Relaxed structures: Fm-3m ThSe(100) on C2/m Ni3Sn4(001)

4 cells of ThSe(100) on 3 of Ni3Sn4(001), with [01-1] along [1-30]; the film is strained by +2.4% and +2.3% in the plane and −0.7% along its normal. The learned potential PET-MAD placed the film on the substrate, for up to three pairs of terminations. DFT then relaxed up to 6 Å on each side of the interface, with the rest of the substrate held and the rest of the film rigid, and the same atoms of each slab alone.

The interface (27 Ni, 16 Se, 36 Sn and 16 Th atoms), relaxed in r2SCAN+rVV10:
95
Lattice="-6.0609 -6.0676 0 6.0609 -6.0676 0 0 0 38.4" pbc="T T F"
Sn -2.021 -9.985 6.828
Sn 2.02 -9.985 6.828
Sn 0 -3.917 6.828
Ni 0 -11.572 6.915
Ni -2.02 -5.504 6.915
Ni 2.02 -5.504 6.915
Sn -4.042 -7.096 7.287
Sn -0.002 -7.096 7.287
Sn 4.039 -7.096 7.287
Ni -0.001 -9.399 8.337
Ni -2.022 -3.331 8.337
Ni 2.019 -3.331 8.337
Sn 0 -11.771 9.363
Sn -2.02 -5.703 9.363
Sn 2.021 -5.703 9.363
Sn -2.021 -8.942 9.886
Sn 2.019 -8.942 9.886
Sn -0.001 -2.874 9.886
Ni -4.04 -7.268 10.053
Ni 0 -7.268 10.053
Ni 4.041 -7.268 10.053
Ni -2.02 -6.859 11.686
Ni 2.02 -6.859 11.686
Ni 0 -0.791 11.686
Sn -4.041 -5.152 11.801
Sn 0 -5.152 11.801
Sn 4.041 -5.152 11.801
Sn 0 -8.427 12.433
Sn -2.02 -2.36 12.433
Sn 2.02 -2.36 12.433
Ni 0 -10.773 13.374
Ni -2.02 -4.705 13.374
Ni 2.02 -4.705 13.374
Sn -2.02 -7.05 14.315
Sn 2.02 -7.05 14.315
Sn 0 -0.982 14.315
Sn -4.041 -4.257 14.947
Sn 0 -4.258 14.947
Sn 4.041 -4.257 14.947
Ni 0 -8.619 15.062
Ni -2.02 -2.551 15.062
Ni 2.02 -2.551 15.062
Ni -2.03 -8.2 16.736
Ni 2.024 -8.208 16.736
Ni 0.005 -2.183 16.737
Sn -4.014 -6.516 16.813
Sn -0.002 -6.504 16.825
Sn 4.018 -6.519 16.807
Sn -0.004 -9.788 17.309
Sn -2.032 -3.684 17.519
Sn 2.035 -3.69 17.521
Ni 0.002 -0.028 18.247
Ni -2.029 -6.055 18.423
Ni 2.03 -6.065 18.407
Sn -1.966 -8.395 19.439
Sn 1.936 -8.406 19.44
Sn 0.012 -2.269 19.466
Ni -0.02 -10.033 19.794
Sn -4.136 -5.619 19.832
Sn 4.129 -5.616 19.808
Sn 0.013 -5.517 19.791
Ni -1.995 -3.887 20.137
Ni 2.009 -3.89 20.195
Th 0.13 -10.016 22.331
Th 2.846 -6.915 22.384
Se -2.917 -3.831 22.432
Se -0.142 -7.023 22.509
Th -3.11 -6.948 22.509
Th 0.071 -3.883 22.54
Se 3.124 -3.862 22.481
Se -0.151 -0.9 22.572
Th 0.125 -6.923 25.409
Th -3.132 -4.113 25.377
Th 2.879 -4.043 25.398
Th 0.193 -0.895 25.442
Se -0.116 -10.001 25.514
Se 3.171 -7.094 25.485
Se -2.881 -7.109 25.557
Se -0.122 -3.915 25.578
Se 0.055 -7.209 28.307
Se -2.975 -4.175 28.307
Se 3.086 -4.175 28.307
Se 0.055 -1.141 28.307
Th 0.06 -10.25 28.578
Th -2.97 -7.216 28.578
Th 3.091 -7.216 28.578
Th 0.06 -4.182 28.578
Th 0.122 -7.494 31.111
Th -2.908 -4.46 31.111
Th 3.153 -4.46 31.111
Th 0.122 -1.426 31.111
Se 0.119 -10.528 31.641
Se -2.911 -7.494 31.641
Se 3.15 -7.494 31.641
Se 0.119 -4.46 31.641

The strained slab of Fm-3m ThSe(100) alone (16 Se and 16 Th atoms), relaxed in r2SCAN+rVV10:
32
Lattice="-6.0609 -6.0676 0 6.0609 -6.0676 0 0 0 23.04" pbc="T T F"
Se 0.24 -6.503 6.84
Se -2.791 -3.471 6.835
Se 3.27 -3.471 6.835
Se 0.24 -0.435 6.84
Th 0.239 -9.531 7.392
Th -2.793 -6.5 7.393
Th 3.268 -6.5 7.393
Th 0.239 -3.463 7.392
Th 0.291 -6.84 9.926
Th -2.737 -3.789 9.921
Th 3.323 -3.789 9.921
Th 0.291 -0.772 9.926
Se 0.295 -9.896 10.254
Se -2.738 -6.849 10.256
Se 3.324 -6.849 10.256
Se 0.295 -3.828 10.254
Se 0.322 -7.081 12.899
Se -2.708 -4.047 12.899
Se 3.353 -4.047 12.899
Se 0.323 -1.014 12.899
Th 0.327 -10.122 13.17
Th -2.703 -7.088 13.17
Th 3.358 -7.088 13.17
Th 0.327 -4.054 13.17
Th 0.389 -7.366 15.703
Th -2.641 -4.332 15.703
Th 3.42 -4.332 15.703
Th 0.389 -1.298 15.703
Se 0.386 -10.4 16.233
Se -2.644 -7.366 16.233
Se 3.417 -7.366 16.233
Se 0.386 -4.332 16.233
